Relaxed structures from a DFT study of randomly placed Al vacancies in Al5W (P6322); 6.2 per 100 lattice sites, or 8% of the Al sites

They can include metastable forms, forms that only their symmetry keeps from distorting, and reference structures, such as a clean host or a free molecule. Many lattices were held, and may come from another functional. Learned potentials proposed many of the starting structures, and made any amorphous part.

A periodic cell (148 Al and 32 W atoms), relaxed in PBEsol with the lattice free:
180
Lattice="4.8293 -8.3885 -8.8488 4.8429 -8.3618 8.831 -14.4158 -8.3213 -0.0239" pbc="T T T"
Al -9.553 -16.737 -6.652
Al -7.128 -15.338 -6.661
W -9.527 -14.033 -6.697
W -4.761 -13.918 -6.671
Al -2.348 -12.542 -6.669
Al 0.089 -11.19 -6.636
W -2.3 -9.758 -6.593
W 2.455 -9.793 -6.624
Al 2.443 -6.974 -6.622
Al -8.154 -11.22 -4.552
Al -10.366 -15.237 -4.46
Al -8.009 -13.93 -4.478
Al -0.724 -12.578 -4.452
Al -5.551 -12.515 -4.477
Al -5.576 -9.762 -4.467
Al -0.729 -9.752 -4.46
Al -3.147 -8.335 -4.482
Al -0.734 -6.95 -4.453
Al -7.922 -19.565 -4.434
Al -5.511 -18.216 -4.383
Al -3.128 -16.82 -4.447
Al -7.939 -16.738 -4.432
Al -0.707 -15.392 -4.352
Al -5.548 -15.338 -4.426
Al -3.148 -13.958 -4.443
Al 1.667 -13.976 -4.421
Al 4.087 -12.663 -4.397
Al 1.727 -11.232 -4.377
Al -3.132 -11.147 -4.434
Al 4.054 -9.834 -4.44
Al 1.654 -8.407 -4.419
Al 1.648 -5.567 -4.434
Al -2.39 -18.188 -2.283
Al -9.647 -13.786 -2.343
Al -11.951 -12.477 -2.261
Al -7.19 -12.493 -2.28
W 4.754 -11.231 -2.261
W -0.012 -11.099 -2.318
Al -7.153 -9.74 -2.263
W -2.351 -6.958 -2.307
W 2.442 -6.967 -2.287
Al -4.808 -22.319 -2.215
Al -4.8 -16.751 -2.194
Al 4.824 -16.776 -2.188
W -7.215 -15.316 -2.226
W -2.384 -15.306 -2.242
W 2.531 -15.308 -2.221
Al 4.915 -13.969 -2.223
Al -4.753 -13.927 -2.239
Al 0.136 -13.86 -2.24
Al 7.254 -12.574 -2.179
Al -2.329 -12.475 -2.179
W -4.74 -11.132 -2.238
W -9.565 -11.049 -2.196
Al 2.383 -9.788 -2.195
Al -2.327 -9.722 -2.238
Al -4.72 -8.353 -2.215
Al 4.752 -8.431 -2.195
W -7.158 -6.969 -2.245
Al -4.756 -5.582 -2.233
Al 0.04 -5.592 -2.235
W 0.023 -2.793 -2.211
W -4.847 -19.5 -2.11
Al -7.336 -18.154 -2.145
Al 2.116 -18.065 -2.093
W 7.24 -15.373 -2.128
Al 0.032 -8.351 -2.111
Al -2.343 -4.242 -2.139
Al -1.515 -22.242 -0.086
Al 0.871 -20.84 -0.065
Al -1.481 -19.452 -0.069
Al -1.517 -16.725 -0.134
Al -8.836 -15.201 -0.123
Al 0.863 -15.233 -0.126
Al 3.276 -13.739 -0.11
Al -8.814 -12.485 -0.056
Al 0.857 -12.302 -0.092
Al -3.923 -23.683 -0.025
Al 3.211 -19.445 -0.025
Al -3.972 -18.126 0.047
Al 5.663 -18.131 0.001
Al 8.067 -16.753 0.02
Al -6.486 -16.721 -0.007
Al 3.128 -16.742 -0.01
Al -3.958 -15.314 -0.02
Al 5.619 -15.291 0.005
Al -6.374 -13.895 -0.041
Al -1.497 -13.893 -0.046
Al 8.035 -13.939 0.046
Al -3.95 -12.521 -0.024
Al 5.645 -12.384 0.038
Al -11.205 -11.13 -0.029
Al -6.33 -11.099 -0.036
Al 3.338 -10.763 0.025
Al -0.883 -9.969 0
Al -8.752 -9.694 -0.046
Al -3.756 -9.747 0.004
Al -11.18 -8.34 -0.028
Al -6.29 -8.324 -0.022
Al 1.806 -8.309 0.03
Al -8.755 -6.932 -0.011
Al -3.737 -6.942 -0.015
Al -0.874 -6.768 -0.002
Al 3.086 -5.752 -0.007
Al -6.344 -5.557 -0.032
Al 0.725 -4.342 -0.009
Al -3.986 -4.176 0.002
Al -1.569 -2.799 0.008
Al 0.828 -1.445 0.007
Al -3.999 -20.85 0.056
Al -6.404 -19.415 0.074
Al -2.35 -20.864 2.138
Al 0.142 -19.442 2.105
W -2.264 -18.08 2.145
Al 0.133 -16.752 2.065
Al -9.537 -16.707 2.118
Al -7.232 -15.287 2.134
Al -2.335 -15.328 2.14
Al 2.486 -15.274 2.138
W -9.571 -13.9 2.08
Al -2.319 -12.477 2.109
Al 2.469 -12.469 2.135
W -7.144 -9.69 2.119
Al 0.062 -8.378 2.14
Al -2.306 -4.289 2.142
W -7.176 -18.049 2.227
Al -4.774 -16.786 2.198
Al 4.884 -16.71 2.185
W -4.802 -13.958 2.187
W 0.064 -13.91 2.156
W 4.884 -13.894 2.196
Al -11.924 -12.533 2.19
Al -7.23 -12.49 2.244
Al -9.517 -11.1 2.224
Al -4.779 -11.136 2.189
Al 0.071 -11.117 2.211
Al 4.88 -11.072 2.206
W -11.968 -9.739 2.203
Al -4.728 -8.361 2.21
Al -9.563 -8.343 2.208
Al -2.328 -7.021 2.234
Al -7.145 -6.948 2.206
W -4.756 -5.581 2.189
Al 0.055 -2.857 2.216
Al -6.979 -20.802 2.278
W -2.352 -9.761 2.291
W 2.463 -9.73 2.303
Al 2.569 -7.038 2.285
W 0.104 -5.618 2.274
Al -5.583 -18.284 4.327
Al -5.845 -15.482 4.343
Al -7.987 -19.396 4.387
Al -3.159 -16.744 4.362
Al -0.724 -15.342 4.35
Al -8.709 -15.167 4.358
Al -3.157 -13.974 4.352
Al 1.677 -13.915 4.363
Al -5.555 -12.688 4.374
Al -10.011 -12.574 4.41
Al -0.752 -12.533 4.389
Al 4.067 -12.508 4.395
Al -3.2 -11.146 4.418
Al -5.689 -9.855 4.411
Al 4.11 -9.667 4.427
Al -0.722 -6.997 4.427
Al 1.871 -5.629 4.444
Al 1.668 -11.125 4.462
Al -0.787 -9.752 4.481
Al -3.212 -8.379 4.506
Al 1.714 -8.315 4.466
Al -7.173 -18.005 6.532
Al -4.762 -16.695 6.543
Al -7.382 -12.536 6.482
W -4.886 -11.356 6.5
Al -9.553 -16.658 6.585
Al -4.754 -14.014 6.563
Al -2.367 -12.531 6.591
W 0.026 -11.148 6.638
W -7.184 -15.278 6.655
Al 2.458 -9.748 6.652

A periodic cell (148 Al and 32 W atoms), relaxed in PBEsol with the lattice free:
180
Lattice="4.829 -8.4404 8.7936 9.7142 0.0007 -8.8241 7.1924 12.5539 8.7204" pbc="T T T"
Al 9.707 0.061 -6.564
Al 11.171 2.672 -4.517
Al 9.051 -1.553 -4.399
Al 11.334 -0.071 -4.429
Al 6.84 0.071 -4.403
Al 12.116 -4.207 -2.27
Al 4.81 -0.076 -2.251
Al 9.621 0.038 -2.284
Al 9.596 2.72 -2.304
Al 12.077 4.137 -2.296
W 14.5 5.622 -2.35
Al 12.107 6.961 -2.283
Al 14.544 8.372 -2.261
Al 11.983 -1.462 -2.244
Al 7.281 -1.379 -2.184
W 7.191 1.407 -2.154
W 12.061 1.391 -2.246
W 9.621 -2.848 -2.115
Al 12.946 -5.647 -0.141
Al 5.547 1.421 -0.052
Al 15.325 1.481 -0.057
Al 8.013 2.834 -0.075
Al 10.477 4.148 -0.076
Al 12.978 5.5 -0.114
Al 8.056 5.632 -0.141
Al 15.336 6.825 -0.063
Al 10.507 6.918 -0.108
Al 12.92 8.347 -0.054
Al 10.464 -4.246 0.008
Al 8.058 -2.774 0.009
Al 12.874 -2.808 -0.022
Al 5.68 -1.374 0.012
Al 10.458 -1.397 0.018
Al 15.308 -1.373 -0.04
Al 12.887 0.017 0.004
Al 8.092 0.07 0.019
Al 10.537 1.422 0.042
Al 12.967 2.796 -0.046
Al 15.374 9.755 -0.046
W 14.543 -5.594 2.017
Al 16.815 4.09 2.045
W 12.114 6.86 2.043
Al 14.534 -2.839 2.138
W 7.3 -1.325 2.113
Al 4.742 -0.016 2.129
Al 2.407 1.335 2.065
Al 16.922 1.331 2.109
Al 7.162 1.415 2.149
W 4.775 2.815 2.116
Al 12.045 4.031 2.145
Al 7.207 4.218 2.121
Al 14.5 5.444 2.094
Al 9.65 5.569 2.126
W 16.949 6.918 2.142
W 7.215 6.992 2.091
Al 9.701 8.318 2.139
Al 12.198 -7.006 2.184
W 9.695 -5.667 2.201
Al 12.089 -4.211 2.202
Al 9.715 -2.794 2.22
W 12.138 -1.492 2.15
W 2.419 -1.391 2.226
Al 14.491 -0.063 2.16
W 14.466 2.668 2.211
W 9.529 2.825 2.152
Al 14.507 8.325 2.162
Al 17.007 9.745 2.163
W 14.501 11.123 2.159
Al 7.281 -4.117 2.282
Al 4.932 -2.742 2.337
Al 9.88 0.043 2.304
Al 11.983 9.668 2.277
Al 11.213 2.489 4.226
Al 6.526 -5.814 4.327
Al 13.726 -4.309 4.313
Al 16.133 -2.867 4.314
Al 6.322 -0.143 4.34
Al 16.114 -0.072 4.335
Al 13.517 1.235 4.28
Al 8.705 1.371 4.322
Al 16.068 2.688 4.33
Al 6.375 2.777 4.342
Al 13.636 4.086 4.343
Al 18.527 4.095 4.27
Al 3.978 4.179 4.318
Al 16.059 5.527 4.329
Al 6.43 5.621 4.33
Al 11.248 5.63 4.313
Al 18.519 6.827 4.314
Al 13.598 6.979 4.303
Al 16.181 8.35 4.344
Al 9.152 9.788 4.34
Al 8.953 -7.068 4.372
Al 11.415 -5.711 4.375
Al 9.027 -4.323 4.38
Al 8.504 -1.675 4.36
Al 3.866 -1.55 4.438
Al 13.627 -1.497 4.417
Al 3.971 1.392 4.36
Al 8.85 4.184 4.367
Al 8.861 7.004 4.351
Al 13.571 9.799 4.393
Al 11.171 -2.338 4.528
Al 4.422 -4.23 4.618
Al 7.002 -4.189 6.404
Al 9.827 -0.126 6.36
W 7.326 -7.06 6.472
Al 9.655 -5.642 6.544
Al 12.042 -4.084 6.463
W 9.479 -2.874 6.52
W 14.572 -2.932 6.514
Al 7.102 -1.44 6.54
Al 14.418 -0.108 6.52
W 16.921 1.308 6.526
W 7.199 1.389 6.534
Al 14.473 2.724 6.529
Al 19.362 2.718 6.496
Al 9.659 2.76 6.515
Al 16.905 4.103 6.518
Al 12.032 4.16 6.51
W 14.462 5.532 6.535
W 19.241 5.471 6.491
W 9.641 5.588 6.549
Al 16.875 6.922 6.533
Al 12.026 7.008 6.508
Al 14.449 8.316 6.535
W 7.249 9.791 6.543
Al 4.731 0.015 6.581
W 12.09 1.457 6.567
Al 4.817 2.862 6.594
Al 7.152 4.2 6.608
Al 7.231 6.986 6.551
Al 9.711 8.402 6.562
Al 9.733 11.198 6.553
W 4.69 -2.682 6.674
W 12.091 9.75 6.7
Al 10.494 -1.456 8.608
Al 5.671 -7.027 8.669
Al 7.998 -5.645 8.662
Al 5.55 -4.236 8.665
Al 10.425 -4.22 8.698
Al 7.973 -2.84 8.721
Al 8.048 -0.06 8.668
Al 12.859 -0.046 8.686
Al 15.312 1.31 8.703
Al 10.456 1.369 8.692
Al 8.049 2.735 8.709
Al 17.729 2.67 8.749
Al 15.273 4.125 8.733
Al 20.148 4.105 8.689
Al 17.703 5.493 8.748
Al 8.112 11.228 8.741
Al 12.843 2.793 8.794
Al 10.471 4.162 8.794
Al 12.818 5.543 8.791
Al 8.065 5.567 8.773
Al 15.255 6.916 8.766
Al 10.45 6.983 8.81
Al 8.045 8.381 8.771
Al 12.843 8.359 8.798
Al 10.479 9.897 8.815
Al 7.201 -4.273 10.911
Al 9.629 -2.832 10.906
W 7.222 -1.44 10.936
Al 9.652 -0.061 10.885
Al 12.096 1.35 10.919
W 14.523 2.648 10.853
W 9.583 2.688 10.922
Al 14.433 5.425 10.896
Al 9.706 5.504 10.949
Al 16.919 3.988 11
W 12.071 7.066 11.009
Al 9.686 8.459 11.093
Al 11.324 2.728 13.043
Al 13.776 4.02 13.049
Al 8.838 -1.451 13.117
Al 11.319 -0.022 13.118
Al 8.831 1.327 13.131
Al 11.265 5.503 13.109
Al 12.077 4.163 15.262

A periodic cell (148 Al and 32 W atoms), relaxed in PBEsol with the lattice free:
180
Lattice="-0.0246 -8.3408 8.7622 12.0832 -4.2154 -8.8387 9.6625 8.4396 8.8291" pbc="T T T"
Al 12.152 -4.271 -6.593
Al 13.646 -1.376 -4.48
Al 11.23 -5.541 -4.361
Al 8.846 -4.214 -4.424
Al 11.289 -2.842 -4.443
Al 13.218 -4.53 -2.632
Al 12.079 -9.806 -2.261
W 12.126 -7.017 -2.337
Al 12.033 -1.495 -2.287
Al 9.702 -5.69 -2.193
Al 7.263 -4.22 -2.204
W 4.857 -2.795 -2.228
W 9.641 -2.82 -2.246
W 14.579 -2.352 -2.193
Al 7.297 -1.426 -2.221
Al 17.052 -1.323 -2.245
Al 9.737 -0.002 -2.203
W 16.922 1.407 -2.202
Al 13.03 -5.749 -0.167
Al 15.262 -4.233 -0.21
Al 10.444 -9.878 -0.05
Al 12.689 -8.375 -0.113
Al 10.544 -4.386 -0.103
Al 12.889 -2.907 -0.127
Al 12.88 -0.207 -0.143
Al 8.128 -5.645 0.001
Al 5.697 -4.22 0.019
Al 3.293 -2.824 -0.023
Al 10.479 -1.541 -0.015
Al 5.696 -1.408 -0.033
Al 15.403 -1.218 -0.03
Al 3.202 -0.031 -0.025
Al 8.091 0.04 -0.039
Al 17.725 0.139 0.006
Al 15.105 1.608 -0.043
Al 17.764 2.803 -0.008
Al 8.084 -2.871 0.051
Al 12.099 2.194 0.622
Al 9.669 -8.305 2.046
Al 14.468 -8.272 2.037
Al 12.003 -6.897 2.031
Al 10.061 0.316 1.964
Al 9.632 -11.183 2.136
W 12.049 -9.772 2.108
Al 7.233 -6.913 2.134
W 4.76 -5.607 2.137
W 14.47 -5.478 2.111
Al 2.318 -4.164 2.108
Al 12.062 -4.197 2.109
Al 16.892 -4.1 2.071
Al 4.956 -2.794 2.145
Al 14.514 -2.729 2.071
W 2.462 -1.452 2.12
W 7.3 -1.264 2.14
W 16.88 -1.306 2.092
Al 14.322 0.137 2.117
Al 7.3 1.455 2.136
Al 16.776 4.243 2.109
W 9.685 -5.579 2.221
Al 9.651 -2.834 2.162
W 12.073 -1.499 2.151
Al 4.837 0.028 2.175
Al 19.324 0.034 2.16
Al 2.378 1.331 2.234
Al 16.834 1.461 2.166
W 14.441 2.908 2.221
W 19.277 2.853 2.248
W 9.646 2.964 2.159
Al 6.474 -5.497 4.249
Al 11.356 2.785 4.22
Al 8.851 -9.759 4.308
Al 6.439 -8.326 4.338
Al 11.267 -8.326 4.282
Al 8.836 -6.932 4.345
Al 13.702 -6.927 4.283
Al 16.114 -5.526 4.3
Al 8.868 -4.174 4.342
Al 4.044 -4.089 4.303
Al 13.72 -4.122 4.286
Al 6.503 -2.746 4.268
Al 16.2 -2.694 4.299
Al 13.72 -1.375 4.301
Al 8.942 -1.347 4.282
Al 6.464 0.046 4.345
Al 11.357 -0.003 4.336
Al 16.171 0.001 4.338
Al 8.899 1.425 4.283
Al 6.44 2.832 4.332
Al 16.04 -8.381 4.361
Al 4.003 -6.923 4.35
Al 11.304 -5.567 4.384
Al 1.61 -5.483 4.425
Al 18.513 -4.057 4.367
Al 11.301 -2.809 4.382
Al 1.617 -2.57 4.408
Al 3.924 -1.301 4.386
Al 20.966 0.076 4.378
Al 13.695 1.447 4.351
Al 18.479 1.435 4.38
Al 3.95 1.457 4.38
Al 16.096 2.84 4.382
Al 8.856 4.242 4.356
Al 13.684 4.258 4.426
Al 16.091 5.65 4.39
W 14.548 -2.756 6.445
Al 4.836 -8.332 6.549
W 12.166 -7.038 6.478
W 7.275 -6.94 6.543
Al 14.507 -5.562 6.474
Al 4.831 -5.497 6.519
Al 7.262 -4.135 6.523
W 4.941 -2.71 6.45
Al 17.013 -1.386 6.489
Al 7.302 -1.326 6.523
Al 14.512 0.02 6.539
Al 4.771 0.08 6.528
W 7.25 1.421 6.488
Al 9.658 2.815 6.528
W 9.663 5.605 6.54
W 2.413 -6.951 6.563
Al 9.79 -5.653 6.637
Al 19.319 -5.644 6.593
Al 16.868 -4.162 6.6
Al 2.492 -3.974 6.627
W 9.704 -2.757 6.556
Al 12.16 -1.459 6.629
Al 9.7 0.046 6.565
Al 19.363 0.003 6.595
W 12.085 1.442 6.554
W 16.931 1.426 6.571
Al 14.506 2.843 6.593
Al 11.992 4.215 6.626
Al 12.074 7.016 6.627
Al 12.178 -4.214 6.695
W 19.35 -2.85 6.65
Al 7.321 4.197 6.66
Al 5.639 -6.904 8.729
Al 8.085 -5.523 8.721
Al 5.492 -4.062 8.701
Al 10.37 -4.089 8.747
Al 14.276 -4.07 8.715
Al 8.017 -2.671 8.736
Al 15.239 -1.458 8.703
Al 5.56 -1.343 8.71
Al 0.777 -7.005 8.759
Al 3.18 -5.609 8.762
Al 20.128 -4.291 8.801
Al 17.677 -2.756 8.773
Al 10.54 -1.335 8.773
Al 12.847 0.002 8.78
Al 17.658 0.042 8.751
Al 8.03 0.179 8.766
Al 15.294 1.439 8.767
Al 5.737 1.544 8.757
Al 10.368 1.617 8.787
Al 12.878 2.806 8.758
Al 9.239 4.226 8.805
Al 10.436 6.797 8.804
W 4.786 -5.51 10.914
Al 7.185 -4.076 10.897
Al 12.079 -3.954 10.898
Al 4.713 -2.694 10.886
Al 9.627 -2.636 10.949
Al 14.412 -2.636 10.955
W 7.198 -1.281 10.953
W 16.875 -1.311 10.953
W 12.022 -1.229 11.046
Al 9.61 0.142 10.98
Al 14.459 0.083 10.954
Al 12.039 1.515 10.983
Al 7.207 1.596 11.002
Al 9.616 5.68 11.034
W 9.647 2.893 11.096
Al 6.381 -2.707 13.147
Al 11.218 -2.684 13.162
Al 8.797 -1.283 13.175
Al 13.644 -1.278 13.203
Al 11.217 0.151 13.194
Al 8.728 1.554 13.242
Al 9.648 0.028 15.404
